Relaxed structures from a DFT study of Si in place of Al at the 180° domain wall on (10-10) in wurtzite AlN

They can include metastable forms and reference structures, such as a clean host or a free molecule. Learned potentials proposed many of the starting structures, and made any amorphous part.

The defect with the wall at one place (Al107N108Si, charge +1), relaxed in r2SCAN+rVV10:
216
Lattice="9.8285 0 0 0 9.4973 0 -0.001 1.5844 24.7418" pbc="T T T"
N 2.674 2.287 0.956
Al 4.603 2.287 0.961
N 7.589 2.287 0.957
Al 9.517 2.287 0.962
N 2.674 5.452 0.956
Al 4.603 5.452 0.961
N 7.589 5.452 0.957
Al 9.517 5.452 0.962
N 2.674 8.618 0.956
Al 4.603 8.619 0.961
N 7.589 8.618 0.956
Al 9.517 8.618 0.961
Al 2.129 0.704 1.841
Al 7.044 0.704 1.841
Al 2.129 3.87 1.842
Al 7.044 3.87 1.842
Al 2.129 7.036 1.841
Al 7.044 7.036 1.841
N 0.233 0.704 1.857
N 5.147 0.704 1.856
N 0.233 3.87 1.859
N 5.147 3.87 1.857
N 0.233 7.036 1.857
N 5.147 7.036 1.855
N 2.685 0.704 3.681
Al 4.586 0.704 3.68
N 7.6 0.704 3.682
Al 9.501 0.704 3.682
N 2.685 3.87 3.683
Al 4.586 3.87 3.682
N 7.601 3.87 3.683
Al 9.501 3.87 3.685
N 2.685 7.036 3.681
Al 4.586 7.036 3.68
N 7.6 7.036 3.681
Al 9.501 7.036 3.682
N 0.229 2.284 4.603
Al 2.133 2.286 4.588
N 5.143 2.286 4.598
Al 7.047 2.287 4.587
N 0.229 5.455 4.603
Al 2.133 5.454 4.588
N 5.143 5.453 4.598
Al 7.047 5.453 4.587
N 0.228 8.618 4.602
Al 2.133 8.619 4.587
N 5.143 8.618 4.597
Al 7.046 8.619 4.586
N 2.684 2.284 6.429
Al 4.588 2.287 6.418
N 7.602 2.285 6.427
Al 9.504 2.285 6.423
N 2.684 5.456 6.429
Al 4.588 5.453 6.418
N 7.602 5.455 6.427
Al 9.504 5.455 6.423
N 2.686 8.619 6.425
Al 4.589 8.619 6.417
N 7.599 8.619 6.427
Al 9.501 8.619 6.421
Al 2.134 0.701 7.331
N 5.142 0.703 7.343
Al 7.044 0.705 7.326
N 0.229 3.87 7.341
Al 2.132 3.87 7.329
N 5.143 3.87 7.338
Al 7.045 3.87 7.328
Al 2.134 7.039 7.331
N 5.142 7.037 7.343
Al 7.044 7.036 7.326
N 0.23 0.695 7.36
N 0.23 7.046 7.36
N 2.678 0.694 9.174
Al 4.59 0.704 9.161
N 7.605 0.704 9.17
Al 9.498 0.722 9.17
N 2.687 3.87 9.168
Al 4.59 3.87 9.157
N 7.601 3.87 9.167
Al 9.504 3.87 9.156
N 2.678 7.046 9.174
Al 4.59 7.037 9.161
N 7.606 7.037 9.17
Al 9.499 7.018 9.17
Al 7.05 8.619 10.048
N 0.234 2.288 10.079
Al 2.135 2.289 10.067
N 5.139 2.286 10.078
Al 7.038 2.29 10.067
N 0.233 5.452 10.079
Al 2.135 5.452 10.068
N 5.139 5.455 10.078
Al 7.038 5.45 10.067
Al 2.147 8.619 10.087
N 5.16 8.619 10.086
N 0.203 8.619 10.195
N 2.683 2.278 11.906
Al 4.588 2.286 11.907
N 7.615 2.286 11.9
Al 9.501 2.291 11.89
Al 9.501 5.45 11.89
N 2.683 5.463 11.906
Al 4.589 5.455 11.907
N 7.615 5.455 11.9
N 2.712 8.619 11.902
Al 4.597 8.619 11.907
N 7.709 8.619 11.902
Si 9.486 8.619 11.905
N 0.195 7.137 12.735
N 0.195 10.101 12.735
N 0.223 3.87 12.79
Al 2.156 3.87 12.796
N 5.13 3.87 12.79
Al 7.059 3.87 12.794
N 5.154 7.044 12.786
Al 7.07 7.02 12.801
Al 2.168 7.051 12.786
Al 2.168 10.187 12.786
N 5.154 10.194 12.786
Al 7.07 10.218 12.801
Al 0.319 3.87 14.705
N 2.245 3.87 14.692
Al 5.226 3.87 14.704
N 7.156 3.871 14.691
N 2.223 7.036 14.674
Al 5.238 7.039 14.705
N 7.169 7.039 14.691
Al 0.307 7.053 14.71
Al 0.307 10.186 14.711
N 2.223 10.202 14.674
Al 5.238 10.2 14.705
N 7.169 10.199 14.691
Al 2.787 2.287 15.583
N 4.683 2.282 15.582
Al 7.701 2.291 15.587
N 9.599 2.28 15.57
Al 2.786 5.454 15.583
N 4.683 5.459 15.582
Al 7.701 5.451 15.587
N 9.599 5.461 15.57
Al 2.783 8.619 15.581
N 4.68 8.619 15.582
Al 7.699 8.619 15.597
N 9.594 8.619 15.592
Al 0.331 2.285 17.422
N 2.23 2.285 17.406
Al 5.244 2.287 17.425
N 7.146 2.287 17.41
Al 0.331 5.456 17.422
N 2.23 5.456 17.406
Al 5.244 5.455 17.425
N 7.146 5.454 17.41
Al 0.332 8.619 17.434
N 2.231 8.619 17.405
Al 5.241 8.62 17.428
N 7.142 8.619 17.414
Al 2.783 3.871 18.328
N 4.688 3.871 18.324
Al 7.698 3.871 18.331
N 9.603 3.871 18.318
Al 2.784 7.036 18.331
N 4.687 7.036 18.327
Al 7.697 7.036 18.334
N 9.601 7.036 18.326
Al 2.785 10.203 18.331
N 4.688 10.203 18.327
Al 7.697 10.203 18.334
N 9.601 10.203 18.326
Al 0.327 3.871 20.161
N 2.231 3.871 20.151
Al 5.241 3.871 20.163
N 7.146 3.871 20.154
Al 0.327 7.036 20.165
N 2.231 7.037 20.153
Al 5.241 7.037 20.165
N 7.145 7.037 20.156
Al 0.327 10.203 20.165
N 2.231 10.202 20.153
Al 5.241 10.203 20.165
N 7.145 10.203 20.156
Al 2.787 2.288 21.068
N 4.688 2.289 21.071
Al 7.702 2.289 21.07
N 9.603 2.289 21.07
Al 2.787 5.453 21.068
N 4.688 5.453 21.071
Al 7.702 5.453 21.07
N 9.603 5.453 21.07
Al 2.787 8.62 21.069
N 4.688 8.62 21.071
Al 7.702 8.62 21.071
N 9.603 8.62 21.071
Al 0.331 2.289 22.91
N 2.227 2.288 22.895
Al 5.245 2.289 22.91
N 7.141 2.289 22.897
Al 0.331 5.454 22.91
N 2.227 5.454 22.895
Al 5.245 5.454 22.91
N 7.141 5.454 22.897
Al 0.331 8.62 22.91
N 2.227 8.62 22.896
Al 5.245 8.62 22.91
N 7.141 8.62 22.897
Al 2.771 3.871 23.789
N 4.7 3.871 23.796
Al 7.686 3.871 23.79
N 9.615 3.871 23.797
Al 2.771 7.036 23.789
N 4.7 7.037 23.796
Al 7.686 7.037 23.79
N 9.615 7.037 23.797
Al 2.771 10.203 23.789
N 4.7 10.203 23.796
Al 7.686 10.203 23.79
N 9.614 10.203 23.796

The defect with the wall at one place (Al107N108Si, charge +1), relaxed in r2SCAN+rVV10:
216
Lattice="9.8285 0 0 0 9.4973 0 -0.001 1.5844 24.7418" pbc="T T T"
N 2.674 2.287 0.956
Al 4.603 2.287 0.962
N 7.589 2.287 0.956
Al 9.517 2.287 0.963
N 2.674 5.452 0.956
Al 4.603 5.452 0.962
N 7.589 5.452 0.956
Al 9.518 5.452 0.962
N 2.674 8.618 0.956
Al 4.603 8.618 0.961
N 7.589 8.618 0.956
Al 9.517 8.618 0.961
Al 2.129 0.704 1.841
Al 7.044 0.704 1.841
Al 2.129 3.87 1.842
Al 7.044 3.87 1.842
Al 2.129 7.036 1.841
Al 7.044 7.035 1.84
N 0.233 0.704 1.857
N 5.147 0.704 1.856
N 0.233 3.87 1.859
N 5.147 3.87 1.857
N 0.233 7.036 1.857
N 5.147 7.036 1.856
N 2.684 0.704 3.681
Al 4.585 0.704 3.68
N 7.599 0.704 3.681
Al 9.5 0.703 3.682
N 2.684 3.87 3.683
Al 4.585 3.87 3.682
N 7.6 3.87 3.683
Al 9.5 3.87 3.685
N 2.685 7.036 3.681
Al 4.585 7.036 3.68
N 7.599 7.036 3.681
Al 9.5 7.036 3.682
N 0.228 2.284 4.602
Al 2.132 2.286 4.588
N 5.142 2.286 4.598
Al 7.046 2.287 4.587
N 0.228 5.455 4.602
Al 2.132 5.454 4.588
N 5.142 5.453 4.598
Al 7.046 5.453 4.587
N 0.227 8.618 4.602
Al 2.132 8.618 4.587
N 5.142 8.618 4.597
Al 7.045 8.619 4.586
N 2.682 2.284 6.428
Al 4.586 2.287 6.418
N 7.6 2.285 6.427
Al 9.502 2.285 6.422
N 2.682 5.456 6.428
Al 4.586 5.453 6.418
N 7.6 5.455 6.427
Al 9.502 5.455 6.422
N 2.684 8.619 6.425
Al 4.587 8.619 6.416
N 7.598 8.619 6.426
Al 9.499 8.619 6.42
Al 2.132 0.701 7.331
N 5.14 0.703 7.343
Al 7.042 0.704 7.327
N 0.227 3.87 7.34
Al 2.13 3.87 7.329
N 5.141 3.87 7.338
Al 7.043 3.87 7.328
Al 2.132 7.039 7.331
N 5.14 7.037 7.343
Al 7.042 7.036 7.327
N 0.228 0.694 7.36
N 0.228 7.046 7.36
N 2.676 0.694 9.174
Al 4.587 0.703 9.161
N 7.603 0.703 9.17
Al 9.495 0.722 9.168
N 2.683 3.87 9.167
Al 4.586 3.87 9.156
N 7.597 3.87 9.167
Al 9.499 3.87 9.153
N 2.676 7.046 9.174
Al 4.587 7.037 9.16
N 7.603 7.037 9.169
Al 9.495 7.018 9.169
N 0.23 2.288 10.077
Al 2.134 2.289 10.071
N 5.136 2.286 10.078
Al 7.036 2.29 10.07
N 0.23 5.451 10.077
Al 2.133 5.452 10.071
N 5.136 5.454 10.078
Al 7.036 5.45 10.07
Al 2.146 8.619 10.09
N 5.159 8.619 10.087
Al 7.051 8.619 10.053
N 0.2 8.619 10.197
N 2.673 2.278 11.908
Al 4.587 2.286 11.902
N 7.605 2.286 11.902
Al 9.498 2.292 11.883
Al 9.498 5.449 11.883
N 2.673 5.462 11.908
Al 4.587 5.455 11.902
N 7.604 5.455 11.902
N 2.704 8.619 11.902
Al 4.595 8.619 11.903
N 7.703 8.619 11.903
Si 9.485 8.619 11.903
N 0.227 3.87 12.808
Al 2.132 3.87 12.816
N 5.138 3.87 12.81
Al 7.039 3.87 12.814
N 5.159 7.044 12.808
Al 7.049 7.019 12.822
N 0.201 7.137 12.754
Al 2.146 7.052 12.803
N 0.201 10.1 12.754
Al 2.146 10.186 12.803
N 5.159 10.194 12.808
Al 7.05 10.219 12.822
N 2.691 3.87 14.634
N 7.603 3.87 14.635
Al 9.497 3.87 14.648
N 2.683 7.039 14.623
N 7.608 7.04 14.634
N 2.683 10.199 14.623
N 7.608 10.199 14.635
Al 4.587 3.87 14.653
Al 4.587 7.037 14.651
Al 9.494 7.053 14.665
Al 4.587 10.2 14.651
Al 9.493 10.185 14.665
N 0.222 2.278 15.508
Al 2.152 2.288 15.529
N 5.13 2.284 15.53
Al 7.057 2.289 15.536
N 0.222 5.463 15.508
Al 2.151 5.453 15.529
N 5.13 5.457 15.53
Al 7.057 5.452 15.536
N 0.224 8.619 15.533
Al 2.153 8.619 15.537
N 5.125 8.619 15.533
Al 7.05 8.619 15.539
Al 0.316 2.285 17.44
N 2.243 2.286 17.425
Al 5.23 2.287 17.449
N 7.16 2.287 17.43
Al 0.316 5.457 17.44
N 2.243 5.455 17.425
Al 5.23 5.454 17.449
N 7.16 5.454 17.43
N 2.248 8.619 17.431
N 7.157 8.619 17.432
Al 0.321 8.619 17.454
Al 5.227 8.619 17.453
Al 2.788 3.871 18.323
N 4.685 3.871 18.329
Al 7.704 3.871 18.325
N 9.601 3.871 18.319
Al 2.79 7.035 18.328
N 4.685 7.035 18.332
Al 7.703 7.037 18.328
N 9.6 7.036 18.327
Al 2.79 10.204 18.328
N 4.685 10.203 18.332
Al 7.703 10.202 18.328
N 9.6 10.202 18.327
Al 0.332 3.871 20.164
N 2.233 3.871 20.151
Al 5.246 3.871 20.169
N 7.148 3.871 20.153
Al 0.332 7.036 20.169
N 2.233 7.036 20.154
Al 5.246 7.036 20.171
N 7.148 7.037 20.155
Al 0.332 10.203 20.169
N 2.233 10.203 20.154
Al 5.246 10.203 20.171
N 7.148 10.202 20.155
Al 2.789 2.289 21.068
N 4.691 2.289 21.072
Al 7.703 2.288 21.068
N 9.605 2.289 21.069
Al 2.789 5.453 21.068
N 4.691 5.453 21.072
Al 7.703 5.453 21.068
N 9.605 5.453 21.07
Al 2.789 8.62 21.068
N 4.69 8.62 21.072
Al 7.703 8.62 21.069
N 9.605 8.62 21.07
Al 0.332 2.289 22.91
N 2.228 2.289 22.896
Al 5.247 2.289 22.911
N 7.143 2.288 22.896
Al 0.332 5.453 22.91
N 2.228 5.454 22.896
Al 5.247 5.454 22.911
N 7.143 5.454 22.896
Al 0.332 8.62 22.911
N 2.228 8.62 22.896
Al 5.246 8.62 22.912
N 7.143 8.62 22.897
Al 2.772 3.871 23.789
N 4.701 3.871 23.797
Al 7.687 3.871 23.79
N 9.616 3.871 23.797
Al 2.772 7.036 23.789
N 4.701 7.037 23.797
Al 7.687 7.037 23.79
N 9.616 7.036 23.797
Al 2.772 10.203 23.789
N 4.701 10.203 23.796
Al 7.687 10.203 23.789
N 9.616 10.203 23.796
